Relaxed point defects in WHf3C4 (Cmmm)

Each is one defect in a periodic cell, named by the atoms that it adds and removes. Nearby atoms may have rearranged, and its site needn't be the most stable one. Unless it was free, the lattice is the bulk crystal's, which may come from another functional.

Cu in place of one Hf atom (C36CuHf26W9), relaxed in r2SCAN:
72
Lattice="-9.0919 0 3.217 0 0 9.651 -4.5459 9.6882 0" pbc="T T T"
W -4.554 9.674 0.047
Hf -2.299 1.622 1.607
C -4.552 1.725 1.608
C -4.548 4.778 1.596
Hf -6.877 8.071 1.624
C -4.552 8.129 1.615
W -0.005 0.008 3.111
Cu -4.194 0.366 3.226
W -4.556 3.131 3.209
Hf -9.086 3.227 3.216
C -6.769 3.225 3.216
C -2.319 3.217 3.214
C -11.314 6.465 3.225
C -6.869 6.459 3.223
Hf -4.551 6.457 3.214
C -11.541 9.684 3.218
C -6.675 9.684 3.214
W -9.094 6.565 3.256
C -9.091 1.556 4.829
Hf -6.78 1.601 4.805
Hf -2.268 1.604 4.824
C -4.541 1.733 4.836
Hf -11.364 4.846 4.827
Hf -6.814 4.842 4.83
C -4.549 4.792 4.84
Hf -2.295 4.828 4.824
C -9.09 4.902 4.841
C -9.091 7.949 4.818
Hf -11.328 8.078 4.807
Hf -6.828 8.085 4.814
C -4.545 8.132 4.838
Hf -9.09 3.217 6.436
C -6.764 3.216 6.434
C -2.324 3.22 6.442
C -11.323 6.45 6.435
C -6.869 6.461 6.435
Hf -4.546 6.46 6.446
C -11.411 9.682 6.418
Hf -9.084 9.672 6.394
C -6.783 9.685 6.434
W -4.544 3.263 6.499
W -9.089 6.398 6.489
W -4.544 9.677 6.5
C -9.085 1.537 8.049
Hf -6.819 1.601 8.043
Hf -2.284 1.612 8.046
C -4.548 1.678 8.042
Hf -6.82 4.84 8.043
C -4.541 4.795 8.044
C -9.096 4.871 8.041
C -9.098 8.009 8.045
Hf -11.374 8.072 8.042
Hf -6.838 8.073 8.045
C -4.552 8.139 8.03
Hf -9.087 3.222 9.642
C -2.319 3.239 9.648
W -4.544 3.289 9.593
W -9.093 6.412 9.578
C -11.314 6.463 9.647
Hf -4.547 6.487 9.648
C -2.247 0 9.662
C -6.768 3.22 9.652
C -6.875 6.461 9.653
C -11.407 9.683 9.669
Hf -9.111 9.679 9.697
C -9.097 1.552 11.245
C -9.088 4.888 11.238
Hf -6.802 1.596 11.281
Hf -6.827 4.842 11.256
Hf -11.335 4.861 11.262
C -9.101 7.936 11.258
Hf -11.329 8.082 11.286

Cu in place of one W atom (C36CuHf27W8), relaxed in r2SCAN:
72
Lattice="-9.0919 0 3.217 0 0 9.651 -4.5459 9.6882 0" pbc="T T T"
Hf -2.238 1.589 1.595
C -4.548 1.685 1.593
C -4.538 4.786 1.584
Hf -6.801 8.088 1.581
C -4.537 8.094 1.71
W -9.095 6.459 3.1
W -4.534 9.614 3.149
C -6.761 0.001 3.218
Hf -4.522 0.016 3.215
Hf -9.099 3.2 3.219
C -6.776 3.223 3.218
W -4.543 3.224 3.233
C -2.323 3.227 3.215
Hf -4.544 6.397 3.217
C -11.312 6.466 3.198
C -6.878 6.454 3.199
C -6.765 9.679 3.214
Cu -8.954 0.016 3.611
Hf -6.845 1.594 4.815
Hf -2.237 1.609 4.827
C -4.535 1.675 4.837
Hf -11.339 4.846 4.819
Hf -6.85 4.84 4.813
C -4.551 4.778 4.824
C -9.092 4.912 4.826
C -9.08 8.002 4.825
Hf -11.34 8.073 4.809
Hf -6.817 8.065 4.815
C -4.547 8.122 4.784
C -9.086 1.623 4.918
W -4.546 3.24 6.348
Hf -4.544 0.003 6.435
C -2.223 0.011 6.432
C -6.754 3.23 6.424
C -2.332 3.234 6.421
Hf -4.55 6.446 6.388
C -11.299 6.457 6.438
C -6.878 6.464 6.436
C -11.408 9.681 6.431
Hf -9.084 3.236 6.458
W -9.079 6.45 6.517
C -4.55 8.091 7.924
Hf -6.82 1.624 8.049
C -4.553 1.69 8.039
Hf -11.361 4.846 8.037
C -4.541 4.781 8.032
Hf -2.295 4.843 8.034
C -9.081 4.912 8.026
Hf -6.784 4.855 8.043
C -9.097 8.017 8.025
Hf -11.396 8.081 8.037
C -9.087 1.565 8.06
Hf -2.29 1.611 8.06
Hf -6.774 8.112 8.054
C -6.874 0.013 9.65
C -2.338 0.006 9.647
Hf -9.087 3.297 9.63
C -11.314 6.463 9.641
W -9.088 6.477 9.632
C -6.858 6.47 9.641
Hf -4.537 6.498 9.633
C -6.76 3.238 9.656
W -4.542 3.225 9.745
C -2.321 3.226 9.658
Hf -9.12 9.674 9.655
W -9.107 0.084 9.764
C -9.099 1.57 11.138
Hf -6.837 1.604 11.281
Hf -6.815 4.844 11.252
C -9.096 4.903 11.272
C -9.094 8.007 11.268
Hf -11.41 8.104 11.263

Cu in place of one C atom (C35CuHf27W9), relaxed in r2SCAN:
72
Lattice="-9.0919 0 3.217 0 0 9.651 -4.5459 9.6882 0" pbc="T T T"
C -4.562 1.664 1.618
Hf -2.425 1.657 1.607
C -4.544 4.807 1.624
Hf -6.805 4.858 1.603
Hf -6.786 8.103 1.605
C -4.544 8.143 1.602
W -4.547 3.284 3.125
Hf -9.08 3.377 3.144
C -6.878 0.004 3.201
C -2.21 0.006 3.231
C -6.774 3.244 3.206
C -2.307 3.247 3.214
C -11.306 6.466 3.222
C -6.866 6.466 3.22
Hf -4.542 6.459 3.206
Hf -9.085 9.642 3.216
W -9.094 6.463 3.273
W -4.558 9.578 3.459
Cu -9.069 1.454 4.822
Hf -2.288 1.628 4.82
Hf -6.628 1.673 4.831
C -4.518 1.683 4.838
Hf -6.788 4.838 4.827
C -4.539 4.778 4.808
Hf -2.3 4.846 4.832
Hf -11.363 4.851 4.827
C -9.084 4.924 4.827
C -9.098 8.026 4.833
Hf -11.404 8.114 4.824
Hf -6.831 8.064 4.835
C -4.543 8.086 4.846
W -9.081 6.486 6.343
C -6.867 0.007 6.45
C -2.223 -0.001 6.436
C -2.318 3.235 6.449
C -11.315 6.465 6.427
C -6.869 6.452 6.43
Hf -4.544 6.457 6.432
Hf -9.078 9.675 6.447
C -6.77 3.247 6.451
Hf -9.093 3.37 6.513
W -4.529 3.215 6.573
C -9.093 1.556 8.047
Hf -6.822 1.617 8.036
C -4.542 1.664 8.036
C -4.545 4.795 8.036
Hf -2.285 4.845 8.043
C -9.089 8.005 8.049
Hf -11.33 8.057 8.048
Hf -6.855 8.052 8.036
C -4.544 8.095 8.029
Hf -2.257 1.61 8.059
Hf -6.811 4.849 8.054
C -9.095 4.919 8.065
W -4.537 9.557 9.407
W -9.086 0.037 9.626
Hf -4.553 0.018 9.635
W -4.548 3.231 9.632
C -2.31 3.238 9.649
C -11.411 9.682 9.649
C -6.758 9.681 9.635
Hf -9.096 3.206 9.653
C -6.776 3.233 9.652
Hf -4.546 6.406 9.664
C -11.309 6.451 9.655
W -9.092 6.453 9.708
C -6.869 6.464 9.657
C -9.087 4.926 11.24
C -9.082 8.007 11.246
Hf -11.332 8.057 11.25
C -9.088 1.544 11.26
Hf -6.818 1.618 11.266
